Relaxed point defects in IrGe4 (P3121)

Each is one defect in a periodic cell, named by the atoms that it adds and removes. Nearby atoms may have rearranged, and its site needn't be the most stable one. Unless it was free, the lattice is the bulk crystal's, which may come from another functional.

One interstitial B atom (BGe72Ir18), relaxed in r2SCAN with the lattice free:
91
Lattice="9.3671 5.39 0.0148 -0.0096 10.7968 0.0228 0.0056 0.0333 15.6058" pbc="T T T"
Ir 2.115 3.559 0.1
Ge 2.231 11.767 0.126
Ge 5.44 6.573 0.39
Ge 8.569 11.943 0.385
Ge 4.368 3.407 1.269
Ge 2.873 5.848 1.313
Ge 9.055 5.803 1.287
Ge 7.411 8.739 1.315
Ge 1.172 8.773 1.285
Ge 5.997 11.221 1.288
B 2.376 2.242 1.932
Ge 4.066 9.395 2.226
Ge 7.178 14.79 2.247
Ge 0.963 4.108 2.299
Ir 1.991 10.911 2.536
Ir 5.087 5.407 2.611
Ir 8.203 10.815 2.614
Ge 7.154 6.837 3.002
Ge 0.904 6.913 3.004
Ge 4.171 12.206 2.999
Ge 2.885 5.024 3.93
Ge 4.31 7.485 3.908
Ge 6.03 10.351 3.947
Ge 7.441 12.879 3.928
Ge 9.123 15.816 3.911
Ge 1.222 2.114 3.998
Ge 5.448 4.253 4.834
Ge 2.307 9.665 4.807
Ge 8.547 9.647 4.85
Ir 2.125 7.147 5.195
Ir 8.372 7.128 5.2
Ir 5.251 12.533 5.215
Ge 3.027 2.846 5.608
Ge 6.102 8.205 5.606
Ge 9.231 13.618 5.608
Ge 0.732 5.431 6.512
Ge 3.593 5.436 6.523
Ge 6.981 5.419 6.517
Ge 0.47 10.817 6.511
Ge 3.846 10.82 6.512
Ge 6.707 10.824 6.537
Ge 2.978 8.023 7.422
Ge 9.229 8.005 7.43
Ge 6.103 13.403 7.446
Ir 2.129 3.703 7.799
Ir 5.25 9.1 7.81
Ir 8.37 14.496 7.818
Ge 5.442 6.598 8.2
Ge 2.317 11.994 8.202
Ge 8.564 11.99 8.208
Ge 4.313 3.346 9.098
Ge 2.881 5.829 9.111
Ge 9.136 5.825 9.095
Ge 1.188 8.744 9.109
Ge 7.44 8.742 9.108
Ge 6.002 11.218 9.123
Ge 0.942 3.995 10.02
Ge 4.053 9.391 10.03
Ge 7.168 14.796 10.026
Ir 5.097 5.41 10.409
Ir 1.973 10.809 10.415
Ir 8.231 10.803 10.415
Ge 0.94 6.824 10.793
Ge 7.174 6.827 10.793
Ge 4.055 12.222 10.795
Ge 1.192 2.074 11.706
Ge 2.877 5 11.708
Ge 4.308 7.475 11.72
Ge 6.013 10.395 11.7
Ge 7.434 12.875 11.704
Ge 9.105 15.79 11.687
Ge 5.442 4.212 12.604
Ge 2.29 9.613 12.616
Ge 8.568 9.613 12.63
Ir 2.12 7.108 13.025
Ir 8.368 7.108 13.013
Ir 5.254 12.513 13.01
Ge 2.997 2.809 13.393
Ge 6.11 8.206 13.398
Ge 9.214 13.575 13.407
Ge 3.919 10.749 14.225
Ge 0.745 5.364 14.329
Ge 3.571 5.393 14.327
Ge 6.938 5.404 14.302
Ge 0.395 10.761 14.253
Ge 6.762 10.801 14.305
Ge 2.967 8.033 15.224
Ge 9.166 8 15.242
Ge 6.106 13.366 15.227
Ir 5.25 9.108 15.612
Ir 8.348 14.492 15.623
